Computed properties of Ca2Cu3As4 (P4mm)

This crystal was built from Ca2Ni3As4 (P4mm; itself a constructed crystal) by replacing Ni by Cu.

Structure relaxed by PBEsol in the program VASP. Also run on that structure: the hybrid HSE06 (VASP). Relaxed separately: the machine-learned potential MACE-MPA-0.

Computing times, on virtual CPUs of a shared Intel Xeon server
Method | k-points | One run
PBEsol (VASP) | 7×7×3 | not given
r2SCAN (GPAW) | 7×7×3 | 1.8 min on 4 CPUs
HSE06 (VASP) | 8×8×4 | not given
MACE-MPA-0 | n/a | under 1 s on 1 CPU
One run is the wall time to compute the 9-atom cell from scratch, at fixed geometry with those k-points, plus any analysis of its bands, orbitals and charges, which differs between methods. HSE06 (VASP) takes its exact exchange from every second k-point along each axis.

HSE06 tends to make a metal's bands too wide and its moments too large, so a GGA is often nearer to measurement. The density of states is a broadened average over interpolated bands, and can be 20% or more from the value at the Fermi level itself.

The crystal is tetragonal (P4mm). Its primitive cell in fractional coordinates:
a, b, c = 4.01, 4.01, 10.127 Å; α, β, γ = 90°, 90°, 90°
Ca 0 0 0.9925
Ca 0.5 0.5 0.4956
Cu 0 0 0.3767
Cu 0.5 0 0.7465
Cu 0 0.5 0.7465
As 0 0 0.6082
As 0.5 0.5 0.8876
As 0.5 0 0.2339
As 0 0.5 0.2339

At 0 K, MACE-MPA-0 finds it unstable, with imaginary vibration at the zone centre (down to 76i cm⁻¹).

Formation energy (eV/atom): PBEsol gives −0.554, MACE-MPA-0 gives −0.540
Volume per atom (Å³): PBEsol gives 18.09, MACE-MPA-0 gives 19.06
Density of states at E_F (states/eV per atom): PBEsol gives 0.36, HSE06 gives 0.27

It has no band gap in PBEsol, and the states at the Fermi level are mainly As p and Cu d. It has none in HSE06 either.